Relaxed structures: I41/amd TiO2(112) on P-4m2 AlInP2(112) [zincblende (110)]

3 cells of TiO2(112) on 2 of AlInP2(112), with [11-1] along [1-10]; the film is strained by +3.6% and −0.1% in the plane and −1.8% along its normal. The learned potential PET-MAD placed the film on the substrate, for up to three pairs of terminations. DFT then relaxed up to 6 Å on each side of the interface, with the rest of the substrate held and the rest of the film rigid, and the same atoms of each slab alone.

The interface (18 Al, 18 In, 96 O, 36 P and 48 Ti atoms), relaxed in r2SCAN+rVV10:
216
Lattice="5.6563 0 0 0 16.0433 0 0 0 50.4" pbc="T T F"
P 4.181 5.844 7.396
P 4.181 13.866 7.396
P 3.98 2.04 7.558
P 3.98 10.062 7.558
Al 5.234 3.911 8.121
In 5.264 7.989 8.075
Al 5.234 11.933 8.121
In 5.264 16.011 8.075
Al 2.815 1.945 9.619
P 1.394 3.85 9.597
In 2.826 5.938 9.571
Al 2.815 9.967 9.619
P 1.394 11.872 9.597
In 2.826 13.959 9.571
P 1.422 0.022 9.789
P 1.422 8.043 9.789
P 4.225 1.855 11.572
P 4.225 9.877 11.572
In 5.631 3.963 11.714
P 4.2 6.053 11.742
Al 5.641 7.956 11.706
In 5.631 11.985 11.714
P 4.2 14.075 11.742
Al 5.641 15.978 11.706
P 1.414 7.875 13.596
P 1.414 15.897 13.596
In 2.828 1.949 13.686
Al 2.828 5.96 13.686
In 2.828 9.971 13.686
Al 2.828 13.982 13.686
P 1.414 4.045 13.776
P 1.414 12.067 13.776
P 4.242 5.881 15.602
P 4.242 13.903 15.602
Al 0 3.966 15.692
In 0 7.977 15.692
Al 0 11.988 15.692
In 0 15.998 15.692
P 4.242 2.051 15.782
P 4.242 10.073 15.782
P 1.414 3.887 17.607
P 1.414 11.908 17.607
Al 2.828 1.972 17.697
In 2.828 5.983 17.697
Al 2.828 9.993 17.697
In 2.828 14.004 17.697
P 1.414 0.057 17.787
P 1.414 8.079 17.787
P 4.242 9.911 19.607
P 4.188 1.869 19.675
In 5.608 3.961 19.674
Al 5.652 8.014 19.664
In 5.651 12.002 19.682
Al 0.013 16.02 19.711
P 4.233 6.087 19.81
P 4.262 14.111 19.823
P 1.466 8.006 21.518
P 1.44 15.874 21.63
Al 2.742 6.02 21.695
P 1.528 12.109 21.674
In 2.746 1.994 21.817
P 1.333 4.107 21.779
In 2.985 10.073 21.813
Al 2.923 13.97 21.808
In 5.437 7.979 23.346
Al 5.457 4.181 23.598
Al 0.261 12.017 23.612
In 5.529 15.928 23.594
P 3.914 5.98 23.731
P 4.293 2.076 23.843
P 4.405 10.272 23.916
P 4.176 13.703 23.868
O 1.341 7.728 24.985
O 1.427 12.196 25.023
O 1.081 14.993 25.012
O 0.69 4.208 25.095
O 1.625 1.523 25.304
O 4.15 8.215 25.906
Ti 3.13 12.24 25.942
Ti 2.874 7.049 26.01
Ti 3.216 1.605 26.1
Ti 0.647 13.736 26.076
Ti 0.747 2.893 26.256
Ti 0.305 8.22 26.421
O 4.885 12.446 26.782
O 5.081 1.641 26.923
O 2.543 3.043 27.033
O 0.033 6.553 27.033
O 2.326 13.551 26.997
O 3.075 10.857 27.211
O 3.182 0.121 27.257
O 3.204 5.687 27.319
O 0.28 9.889 27.333
O 2.042 8.174 27.352
O 0.28 14.935 27.571
O 0.364 4.061 27.772
Ti 4.822 11.121 28.232
Ti 4.909 0.316 28.32
Ti 2.139 4.441 28.434
Ti 5.009 5.59 28.375
Ti 2.033 9.738 28.413
Ti 2.058 15.077 28.398
O 1.103 0.447 29.218
O 3.831 9.742 29.249
O 0.993 11.155 29.237
O 3.854 4.352 29.344
O 1.158 5.769 29.337
O 3.82 15.093 29.329
O 4.623 12.425 29.641
O 4.662 1.654 29.693
O 4.678 7.033 29.662
O 1.813 13.761 29.74
O 1.845 3.054 29.759
O 1.777 8.526 29.877
Ti 0.771 1.731 30.649
Ti 0.771 7.079 30.649
Ti 0.771 12.426 30.649
Ti 3.597 2.99 30.652
Ti 3.597 8.337 30.652
Ti 3.597 13.685 30.652
O 2.543 1.646 31.578
O 5.365 3.061 31.589
O 2.543 6.993 31.578
O 5.365 8.409 31.589
O 2.543 12.341 31.578
O 5.365 13.757 31.589
O 0.465 0.402 32.017
O 3.299 4.336 32.006
O 0.465 5.75 32.017
O 3.299 9.684 32.006
O 0.465 11.098 32.017
O 3.299 15.031 32.006
Ti 2.238 0.316 32.943
Ti 5.068 4.405 32.94
Ti 2.238 5.663 32.943
Ti 5.068 9.752 32.94
Ti 2.238 11.011 32.943
Ti 5.068 15.1 32.94
O 4.005 0.387 33.88
O 1.184 4.319 33.869
O 4.005 5.735 33.88
O 1.184 9.667 33.869
O 4.005 11.083 33.88
O 1.184 15.015 33.869
O 1.94 1.662 34.297
O 4.761 3.076 34.308
O 1.94 7.01 34.297
O 4.761 8.424 34.308
O 1.94 12.357 34.297
O 4.761 13.771 34.308
Ti 3.708 1.731 35.231
Ti 0.878 2.99 35.234
Ti 3.708 7.079 35.231
Ti 0.878 8.337 35.234
Ti 3.708 12.426 35.231
Ti 0.878 13.685 35.234
O 5.48 1.646 36.159
O 2.646 3.061 36.17
O 5.48 6.993 36.159
O 2.646 8.409 36.17
O 5.48 12.341 36.159
O 2.646 13.757 36.17
O 3.402 0.402 36.599
O 0.58 4.336 36.587
O 3.402 5.75 36.599
O 0.58 9.684 36.587
O 3.402 11.098 36.599
O 0.58 15.031 36.587
Ti 5.175 0.316 37.524
Ti 2.349 4.405 37.522
Ti 5.175 5.663 37.524
Ti 2.349 9.752 37.522
Ti 5.175 11.011 37.524
Ti 2.349 15.1 37.522
O 1.276 0.419 38.443
O 4.109 4.301 38.436
O 1.276 5.767 38.443
O 4.109 9.649 38.436
O 1.276 11.114 38.443
O 4.109 14.997 38.436
O 4.841 1.645 38.867
O 2.014 3.084 38.871
O 4.841 6.993 38.867
O 2.014 8.432 38.871
O 4.841 12.341 38.867
O 2.014 13.78 38.871
Ti 0.966 1.819 39.79
Ti 3.795 2.904 39.791
Ti 0.966 7.167 39.79
Ti 3.795 8.252 39.791
Ti 0.966 12.514 39.79
Ti 3.795 13.6 39.791
O 2.685 1.626 40.761
O 5.512 3.099 40.761
O 2.685 6.974 40.761
O 5.512 8.447 40.761
O 2.685 12.321 40.761
O 5.512 13.795 40.761
O 0.531 0.496 41.096
O 3.357 4.232 41.093
O 0.531 5.844 41.096
O 3.357 9.58 41.093
O 0.531 11.192 41.096
O 3.357 14.927 41.093
Ti 2.469 0.091 42.038
Ti 5.297 4.634 42.038
Ti 2.469 5.439 42.038
Ti 5.297 9.982 42.038
Ti 2.469 10.787 42.038
Ti 5.297 15.33 42.038
O 4.001 0.291 42.998
O 1.172 4.435 42.998
O 4.001 5.639 42.998
O 1.172 9.782 42.998
O 4.001 10.987 42.998
O 1.172 15.13 42.998

The strained slab of I41/amd TiO2(112) alone (96 O and 48 Ti atoms), relaxed in r2SCAN+rVV10:
144
Lattice="5.6563 0 0 0 16.0433 0 0 0 32" pbc="T T F"
O 1.915 1.793 7.08
O 4.741 2.96 7.084
O 1.915 7.14 7.08
O 4.742 8.308 7.084
O 1.915 12.488 7.08
O 4.742 13.656 7.084
Ti 3.453 1.95 8.033
Ti 0.624 2.797 8.033
Ti 3.453 7.298 8.033
Ti 0.625 8.144 8.033
Ti 3.453 12.646 8.033
Ti 0.624 13.492 8.033
O 5.418 1.6 9.011
O 2.59 3.14 9.018
O 5.417 6.948 9.01
O 2.589 8.488 9.017
O 5.418 12.296 9.01
O 2.59 13.835 9.018
O 3.268 0.408 9.296
O 0.442 4.336 9.297
O 3.268 5.756 9.297
O 0.442 9.684 9.297
O 3.268 11.104 9.296
O 0.442 15.031 9.297
Ti 4.969 0.261 10.291
Ti 2.143 4.486 10.29
Ti 4.97 5.609 10.291
Ti 2.143 9.833 10.29
Ti 4.97 10.956 10.291
Ti 2.143 15.181 10.29
O 1.105 0.41 11.218
O 3.934 4.334 11.216
O 1.104 5.758 11.219
O 3.934 9.682 11.217
O 1.105 11.105 11.218
O 3.934 15.029 11.216
O 4.667 1.646 11.64
O 1.836 3.104 11.647
O 4.667 6.994 11.64
O 1.836 8.452 11.647
O 4.667 12.342 11.64
O 1.836 13.8 11.647
Ti 0.777 1.743 12.564
Ti 3.603 3.002 12.567
Ti 0.777 7.091 12.564
Ti 3.603 8.35 12.567
Ti 0.777 12.439 12.564
Ti 3.603 13.697 12.567
O 2.549 1.658 13.492
O 5.371 3.074 13.504
O 2.549 7.006 13.492
O 5.371 8.421 13.504
O 2.549 12.354 13.492
O 5.371 13.769 13.504
O 0.47 0.414 13.932
O 3.305 4.348 13.92
O 0.47 5.762 13.932
O 3.305 9.696 13.92
O 0.47 11.11 13.932
O 3.305 15.044 13.92
Ti 2.244 0.328 14.858
Ti 5.074 4.417 14.855
Ti 2.244 5.676 14.858
Ti 5.074 9.765 14.855
Ti 2.244 11.024 14.858
Ti 5.074 15.113 14.855
O 4.011 0.4 15.794
O 1.19 4.332 15.783
O 4.011 5.748 15.794
O 1.19 9.68 15.783
O 4.011 11.095 15.794
O 1.19 15.027 15.783
O 1.946 1.675 16.211
O 4.767 3.088 16.223
O 1.946 7.022 16.211
O 4.767 8.436 16.223
O 1.946 12.37 16.211
O 4.767 13.784 16.223
Ti 3.714 1.743 17.146
Ti 0.884 3.002 17.148
Ti 3.714 7.091 17.146
Ti 0.884 8.35 17.148
Ti 3.714 12.439 17.146
Ti 0.884 13.697 17.148
O 5.486 1.658 18.074
O 2.652 3.074 18.085
O 5.486 7.006 18.074
O 2.652 8.421 18.085
O 5.486 12.354 18.074
O 2.652 13.769 18.085
O 3.408 0.414 18.514
O 0.586 4.348 18.502
O 3.408 5.762 18.514
O 0.586 9.696 18.502
O 3.408 11.11 18.514
O 0.586 15.044 18.502
Ti 5.181 0.328 19.439
Ti 2.355 4.417 19.437
Ti 5.181 5.676 19.439
Ti 2.355 9.765 19.437
Ti 5.181 11.024 19.439
Ti 2.355 15.113 19.437
O 1.282 0.431 20.357
O 4.115 4.314 20.351
O 1.282 5.779 20.357
O 4.115 9.662 20.351
O 1.282 11.127 20.357
O 4.115 15.009 20.351
O 4.847 1.657 20.782
O 2.019 3.097 20.786
O 4.847 7.005 20.782
O 2.019 8.444 20.786
O 4.847 12.353 20.782
O 2.019 13.792 20.786
Ti 0.973 1.831 21.704
Ti 3.801 2.917 21.706
Ti 0.973 7.179 21.704
Ti 3.801 8.264 21.706
Ti 0.973 12.527 21.704
Ti 3.801 13.612 21.706
O 2.691 1.638 22.676
O 5.518 3.112 22.676
O 2.691 6.986 22.676
O 5.518 8.46 22.676
O 2.691 12.334 22.676
O 5.518 13.808 22.676
O 0.537 0.509 23.011
O 3.363 4.244 23.008
O 0.537 5.857 23.011
O 3.363 9.592 23.008
O 0.537 11.204 23.011
O 3.363 14.94 23.008
Ti 2.475 0.103 23.953
Ti 5.303 4.647 23.953
Ti 2.475 5.451 23.953
Ti 5.303 9.995 23.953
Ti 2.475 10.799 23.953
Ti 5.303 15.342 23.953
O 4.007 0.304 24.913
O 1.178 4.447 24.913
O 4.007 5.652 24.913
O 1.178 9.795 24.913
O 4.007 10.999 24.913
O 1.178 15.143 24.913
